Relaxed structures from a DFT study of Sb on Ge's site at the coherent twin boundary on (111) in Ge (Fd-3m)

They can include metastable forms, forms that only their symmetry keeps from distorting, and reference structures, such as a clean host or a free molecule. Many lattices were held, and may come from another functional. Learned potentials proposed many of the starting structures, and made any amorphous part.

A periodic cell with the fault and a point defect at one site (239 Ge and 1 Sb atoms), relaxed in r2SCAN:
240
Lattice="12.0491 -6.9566 0 0 13.9131 0 0 0 32.8123" pbc="T T T"
Ge 6.024 -3.478 2.444
Ge 10.008 -3.447 2.438
Sb 0 0 2.448
Ge 4.059 0.012 2.439
Ge 8.033 0 2.443
Ge 10.03 3.434 2.438
Ge 2.041 3.509 2.438
Ge 6.025 3.479 2.444
Ge 0.001 6.955 2.444
Ge 4.017 6.957 2.442
Ge 7.99 6.969 2.438
Ge 2.019 10.39 2.438
Ge 8.027 -4.635 3.279
Ge 2.15 -1.242 3.329
Ge 6.044 -1.166 3.275
Ge 10.038 -1.139 3.275
Ge 4.023 2.322 3.279
Ge 8.017 2.306 3.275
Ge 0 2.483 3.329
Ge 9.899 5.715 3.329
Ge 2.013 5.817 3.275
Ge 6.006 5.79 3.275
Ge 0 9.268 3.28
Ge 4.032 9.262 3.275
Ge 8.026 -4.633 5.735
Ge 6.026 -1.159 5.732
Ge 10.04 -1.159 5.732
Ge 4.024 2.322 5.735
Ge 8.033 2.316 5.732
Ge 2.01 5.797 5.732
Ge 6.023 5.798 5.732
Ge 0.001 9.265 5.735
Ge 4.017 9.273 5.732
Ge 0 2.33 5.775
Ge 10.031 5.79 5.776
Ge 2.019 12.746 5.775
Ge 10.03 -5.792 6.558
Ge 4.032 -2.329 6.57
Ge 8.033 -2.316 6.556
Ge 2.019 1.164 6.558
Ge 6.027 1.157 6.556
Ge 10.038 1.157 6.556
Ge 4.017 4.64 6.555
Ge 8.018 4.628 6.57
Ge 0.001 4.655 6.57
Ge 2.012 8.114 6.556
Ge 6.023 8.114 6.556
Ge 0 11.58 6.558
Ge 10.041 -5.797 9.038
Ge 4.022 -2.323 9.046
Ge 8.034 -2.319 9.035
Ge 2.009 1.159 9.038
Ge 6.025 1.158 9.035
Ge 10.041 1.159 9.035
Ge 0.001 4.643 9.045
Ge 4.017 4.637 9.035
Ge 8.028 4.634 9.046
Ge 2.01 8.115 9.035
Ge 6.026 8.115 9.035
Ge 0.001 11.592 9.038
Ge 8.032 -4.637 9.853
Ge 2.01 -1.161 9.853
Ge 6.028 -1.159 9.856
Ge 10.039 -1.158 9.856
Ge 0 2.32 9.853
Ge 4.018 2.319 9.853
Ge 8.033 2.315 9.856
Ge 2.012 5.798 9.856
Ge 6.022 5.798 9.856
Ge 10.04 5.795 9.852
Ge 0.001 9.272 9.853
Ge 4.018 9.271 9.856
Ge 8.033 -4.638 12.309
Ge 2.009 -1.16 12.309
Ge 6.026 -1.159 12.311
Ge 10.04 -1.159 12.311
Ge 0.001 2.319 12.309
Ge 4.017 2.319 12.308
Ge 8.034 2.317 12.311
Ge 2.01 5.798 12.311
Ge 6.024 5.798 12.311
Ge 10.042 5.797 12.309
Ge 0.001 9.275 12.309
Ge 4.017 9.274 12.311
Ge 6.025 -3.478 13.124
Ge 10.041 -3.478 13.124
Ge 0.001 0 13.124
Ge 4.017 0 13.124
Ge 8.033 0 13.128
Ge 2.009 3.478 13.124
Ge 6.025 3.478 13.124
Ge 10.042 3.478 13.124
Ge 0.001 6.956 13.124
Ge 4.017 6.956 13.128
Ge 8.034 6.957 13.124
Ge 2.009 10.434 13.124
Ge 6.025 -3.478 15.581
Ge 10.042 -3.478 15.582
Ge 0.001 0 15.583
Ge 4.017 0 15.582
Ge 8.033 0 15.585
Ge 2.009 3.478 15.582
Ge 6.025 3.478 15.581
Ge 10.042 3.479 15.582
Ge 0.001 6.957 15.582
Ge 4.017 6.957 15.585
Ge 8.034 6.957 15.582
Ge 2.009 10.435 15.582
Ge 10.042 -5.797 16.4
Ge 4.017 -2.319 16.398
Ge 8.033 -2.319 16.399
Ge 2.009 1.16 16.4
Ge 6.025 1.16 16.399
Ge 10.042 1.16 16.399
Ge 0.001 4.638 16.399
Ge 4.017 4.638 16.399
Ge 8.033 4.638 16.398
Ge 2.009 8.116 16.399
Ge 6.026 8.117 16.399
Ge 0.001 11.594 16.4
Ge 10.042 -5.797 18.858
Ge 4.017 -2.318 18.856
Ge 8.033 -2.319 18.856
Ge 2.009 1.16 18.858
Ge 6.025 1.16 18.856
Ge 10.042 1.161 18.857
Ge 0.001 4.638 18.857
Ge 4.017 4.638 18.856
Ge 8.034 4.639 18.856
Ge 2.008 8.117 18.857
Ge 6.026 8.117 18.856
Ge 0.001 11.595 18.858
Ge 8.033 -4.637 19.672
Ge 2.009 -1.159 19.672
Ge 6.025 -1.158 19.671
Ge 10.041 -1.159 19.671
Ge 0.001 2.32 19.672
Ge 4.017 2.32 19.673
Ge 8.033 2.319 19.67
Ge 2.009 5.798 19.671
Ge 6.025 5.798 19.67
Ge 10.041 5.798 19.672
Ge 0.001 9.276 19.673
Ge 4.017 9.276 19.671
Ge 8.033 -4.637 22.127
Ge 2.008 -1.158 22.128
Ge 6.025 -1.158 22.125
Ge 10.041 -1.159 22.126
Ge 0 2.32 22.128
Ge 4.016 2.32 22.127
Ge 8.033 2.32 22.125
Ge 2.009 5.798 22.126
Ge 6.025 5.799 22.125
Ge 10.041 5.798 22.128
Ge 0 9.277 22.128
Ge 4.016 9.276 22.126
Ge 6.024 -3.476 22.941
Ge 10.041 -3.477 22.944
Ge 0 0.001 22.946
Ge 4.017 0.001 22.944
Ge 8.033 0.001 22.943
Ge 2.008 3.48 22.944
Ge 6.026 3.48 22.941
Ge 10.04 3.479 22.944
Ge 0 6.956 22.942
Ge 4.017 6.958 22.943
Ge 8.032 6.957 22.943
Ge 2.009 10.436 22.944
Ge 6.022 -3.476 25.419
Ge 10.041 -3.476 25.422
Ge 0 0.001 25.425
Ge 4.017 0.001 25.422
Ge 8.033 0.001 25.422
Ge 2.009 3.48 25.422
Ge 6.027 3.481 25.418
Ge 10.041 3.479 25.422
Ge 0 6.955 25.419
Ge 4.017 6.958 25.422
Ge 8.032 6.958 25.421
Ge 2.009 10.436 25.422
Ge 8.03 -4.635 26.233
Ge 2.009 -1.159 26.239
Ge 6.025 -1.158 26.24
Ge 10.041 -1.158 26.24
Ge 0 2.321 26.24
Ge 4.02 2.322 26.233
Ge 8.033 2.32 26.239
Ge 2.009 5.798 26.24
Ge 6.025 5.798 26.239
Ge 10.04 5.797 26.239
Ge 0 9.273 26.234
Ge 4.017 9.277 26.24
Ge 8.025 -4.632 28.687
Ge 2.011 -1.16 28.696
Ge 6.025 -1.157 28.696
Ge 10.04 -1.158 28.696
Ge 0 2.323 28.696
Ge 4.025 2.325 28.687
Ge 8.034 2.318 28.696
Ge 2.01 5.798 28.696
Ge 6.024 5.799 28.696
Ge 10.038 5.796 28.695
Ge 0 9.266 28.687
Ge 4.016 9.275 28.696
Ge 10.032 -5.792 29.494
Ge 4.019 -2.319 29.512
Ge 8.032 -2.317 29.513
Ge 2.017 1.165 29.494
Ge 6.025 1.161 29.513
Ge 10.041 1.16 29.513
Ge 0 4.641 29.512
Ge 4.017 4.639 29.513
Ge 8.03 4.637 29.512
Ge 2.009 8.116 29.513
Ge 6.024 8.117 29.513
Ge 0 11.585 29.495
Ge 10.006 -5.776 31.951
Ge 4.023 -2.323 31.972
Ge 8.03 -2.315 31.973
Ge 2.043 1.18 31.951
Ge 6.028 1.161 31.972
Ge 10.04 1.156 31.972
Ge 0 4.646 31.972
Ge 4.019 4.641 31.973
Ge 8.026 4.634 31.971
Ge 2.01 8.112 31.973
Ge 6.022 8.118 31.972
Ge 0 11.554 31.951
Ge 0 0 32.623
Ge 6.029 -3.48 32.797
Ge 10.042 -3.466 32.791
Ge 4.025 -0.007 32.791
Ge 8.032 0.001 32.795
Ge 2.007 3.49 32.791
Ge 6.02 3.476 32.797
Ge 10.03 3.474 32.791
Ge 8.024 6.95 32.791
Ge 0 6.962 32.797
Ge 4.017 6.957 32.795
Ge 2.019 10.431 32.791

A periodic cell with the fault and a point defect at one site (239 Ge and 1 Sb atoms), relaxed in r2SCAN:
240
Lattice="12.0491 -6.9566 0 0 13.9131 0 0 0 32.8123" pbc="T T T"
Ge 10.031 -3.434 0.001
Ge 4.06 -0.013 0.001
Ge 10.008 3.447 0.001
Ge 2.019 3.523 0.001
Ge 7.989 6.944 0.001
Ge 2.042 10.404 0.001
Ge 6.021 -3.476 2.454
Ge 10.03 -3.474 2.46
Ge 4.026 0.007 2.46
Ge 8.033 0 2.455
Ge 2.019 3.483 2.461
Ge 6.028 3.48 2.454
Ge 10.042 3.467 2.461
Ge 0 6.953 2.453
Ge 4.016 6.957 2.456
Ge 8.023 6.964 2.461
Ge 2.007 10.423 2.461
Ge 0 0.001 2.629
Ge 8.026 -4.634 3.28
Ge 2.043 -1.18 3.3
Ge 6.028 -1.161 3.278
Ge 10.04 -1.155 3.278
Ge 4.023 2.323 3.28
Ge 8.029 2.316 3.278
Ge 0 2.36 3.3
Ge 2.009 5.802 3.278
Ge 6.021 5.796 3.278
Ge 10.006 5.777 3.3
Ge 0 9.268 3.28
Ge 4.02 9.273 3.278
Ge 8.03 -4.637 5.737
Ge 6.026 -1.16 5.735
Ge 10.04 -1.158 5.735
Ge 4.018 2.32 5.737
Ge 8.031 2.317 5.735
Ge 2.008 5.798 5.735
Ge 6.023 5.797 5.735
Ge 0 9.273 5.737
Ge 4.017 9.274 5.735
Ge 2.016 -1.164 5.754
Ge 0 2.328 5.754
Ge 10.033 5.792 5.755
Ge 10.038 -5.795 6.556
Ge 4.025 -2.324 6.563
Ge 8.033 -2.318 6.554
Ge 2.011 1.161 6.556
Ge 6.025 1.158 6.554
Ge 10.039 1.159 6.554
Ge 0 4.647 6.563
Ge 4.015 4.639 6.554
Ge 8.024 4.632 6.563
Ge 2.009 8.116 6.554
Ge 6.024 8.114 6.554
Ge 0 11.591 6.556
Ge 10.041 -5.798 9.035
Ge 4.019 -2.321 9.039
Ge 8.034 -2.32 9.033
Ge 2.008 1.159 9.035
Ge 6.024 1.158 9.033
Ge 10.04 1.16 9.033
Ge 0 4.641 9.039
Ge 4.015 4.637 9.033
Ge 8.029 4.635 9.039
Ge 2.008 8.117 9.033
Ge 6.025 8.114 9.033
Ge 0 11.594 9.035
Ge 8.032 -4.638 9.85
Ge 2.009 -1.16 9.851
Ge 6.027 -1.16 9.853
Ge 10.039 -1.158 9.852
Ge 0 2.32 9.85
Ge 4.016 2.318 9.85
Ge 8.031 2.316 9.853
Ge 2.009 5.799 9.852
Ge 6.022 5.797 9.853
Ge 10.039 5.796 9.851
Ge -0.001 9.275 9.851
Ge 4.017 9.273 9.853
Ge 8.033 -4.638 12.306
Ge 2.008 -1.16 12.306
Ge 6.025 -1.16 12.307
Ge 10.04 -1.159 12.307
Ge 0 2.318 12.306
Ge 4.016 2.318 12.306
Ge 8.032 2.318 12.307
Ge 2.009 5.798 12.307
Ge 6.024 5.797 12.307
Ge 10.041 5.797 12.306
Ge 0 9.276 12.306
Ge 4.016 9.274 12.307
Ge 6.025 -3.479 13.121
Ge 10.041 -3.478 13.121
Ge 0 0 13.121
Ge 4.017 0 13.121
Ge 8.033 0 13.124
Ge 2.008 3.478 13.121
Ge 6.024 3.478 13.121
Ge 10.04 3.478 13.121
Ge 0 6.957 13.121
Ge 4.016 6.956 13.124
Ge 8.032 6.956 13.121
Ge 2.008 10.435 13.122
Ge 6.025 -3.478 15.579
Ge 10.041 -3.479 15.579
Ge 0 0 15.579
Ge 4.016 0 15.579
Ge 8.033 0 15.581
Ge 2.008 3.478 15.579
Ge 6.025 3.478 15.579
Ge 10.041 3.478 15.579
Ge 0 6.956 15.579
Ge 4.017 6.957 15.581
Ge 8.033 6.957 15.579
Ge 2.008 10.435 15.579
Ge 10.041 -5.797 16.396
Ge 4.016 -2.319 16.396
Ge 8.033 -2.32 16.396
Ge 2.008 1.159 16.396
Ge 6.024 1.16 16.396
Ge 10.042 1.16 16.396
Ge 0 4.637 16.396
Ge 4.016 4.637 16.396
Ge 8.033 4.638 16.396
Ge 2.008 8.116 16.396
Ge 6.025 8.116 16.396
Ge 0 11.594 16.396
Ge 10.041 -5.797 18.854
Ge 4.016 -2.318 18.854
Ge 8.033 -2.319 18.853
Ge 2.009 1.16 18.854
Ge 6.025 1.16 18.853
Ge 10.042 1.159 18.853
Ge 0.001 4.637 18.853
Ge 4.018 4.638 18.853
Ge 8.034 4.638 18.854
Ge 2.008 8.116 18.853
Ge 6.025 8.117 18.853
Ge 0 11.594 18.854
Ge 8.033 -4.637 19.67
Ge 2.008 -1.159 19.669
Ge 6.025 -1.159 19.668
Ge 10.041 -1.16 19.668
Ge 0.001 2.318 19.669
Ge 4.017 2.319 19.669
Ge 8.034 2.319 19.668
Ge 2.009 5.797 19.668
Ge 6.025 5.798 19.668
Ge 10.042 5.798 19.669
Ge 0.001 9.275 19.669
Ge 4.016 9.276 19.668
Ge 8.032 -4.637 22.125
Ge 2.009 -1.159 22.124
Ge 6.025 -1.158 22.122
Ge 10.041 -1.16 22.122
Ge 0.001 2.319 22.124
Ge 4.019 2.32 22.125
Ge 8.035 2.318 22.122
Ge 2.01 5.796 22.123
Ge 6.026 5.799 22.123
Ge 10.042 5.797 22.124
Ge 0.001 9.274 22.125
Ge 4.016 9.275 22.123
Ge 6.022 -3.476 22.939
Ge 10.042 -3.478 22.94
Ge 0.001 0 22.941
Ge 4.017 0 22.94
Ge 8.034 0 22.94
Ge 2.009 3.478 22.94
Ge 6.028 3.48 22.938
Ge 10.042 3.478 22.94
Ge 0.001 6.953 22.938
Ge 4.017 6.957 22.941
Ge 8.034 6.957 22.941
Ge 2.009 10.435 22.94
Ge 6.02 -3.475 25.416
Ge 10.04 -3.477 25.419
Ge 0.001 0 25.421
Ge 4.019 0.001 25.418
Ge 8.033 0 25.419
Ge 2.01 3.48 25.419
Ge 6.031 3.482 25.415
Ge 10.041 3.477 25.418
Ge 0.001 6.95 25.415
Ge 4.017 6.957 25.419
Ge 8.032 6.957 25.419
Ge 2.009 10.433 25.418
Ge 8.028 -4.634 26.228
Ge 2.01 -1.16 26.234
Ge 6.025 -1.158 26.238
Ge 10.041 -1.159 26.238
Ge 0.001 2.321 26.234
Ge 4.023 2.323 26.227
Ge 8.034 2.318 26.238
Ge 2.01 5.797 26.238
Ge 6.025 5.799 26.238
Ge 10.041 5.797 26.235
Ge 0.001 9.269 26.228
Ge 4.016 9.275 26.238
Ge 8.017 -4.628 28.682
Ge 2.019 -1.165 28.692
Ge 6.026 -1.157 28.694
Ge 10.038 -1.159 28.694
Ge 0.001 2.331 28.692
Ge 4.033 2.329 28.681
Ge 8.034 2.317 28.694
Ge 2.011 5.798 28.694
Ge 6.024 5.8 28.695
Ge 10.032 5.792 28.692
Ge 0 9.257 28.682
Ge 4.016 9.273 28.694
Ge 10.03 -5.79 29.473
Ge 4.023 -2.323 29.513
Ge 8.032 -2.316 29.515
Ge 2.02 1.166 29.473
Ge 6.028 1.159 29.516
Ge 10.039 1.157 29.515
Ge 0 4.646 29.513
Ge 4.018 4.641 29.516
Ge 8.027 4.634 29.513
Ge 2.01 8.114 29.516
Ge 6.022 8.116 29.516
Ge 0.001 11.582 29.473
Ge 9.898 -5.715 31.922
Ge 2.152 1.242 31.923
Ge 0.001 11.429 31.924
Ge 4.022 -2.322 31.971
Ge 8.017 -2.307 31.975
Ge 10.038 1.14 31.975
Ge 6.043 1.167 31.975
Ge 0 4.645 31.971
Ge 4.032 4.65 31.975
Ge 8.027 4.634 31.971
Ge 2.011 8.096 31.975
Ge 6.006 8.124 31.975
Ge 6.025 -3.478 32.807
Sb 0 0.001 32.803
Ge 8.033 0 32.808
Ge 6.025 3.478 32.807
Ge 0 6.957 32.807
Ge 4.017 6.957 32.808
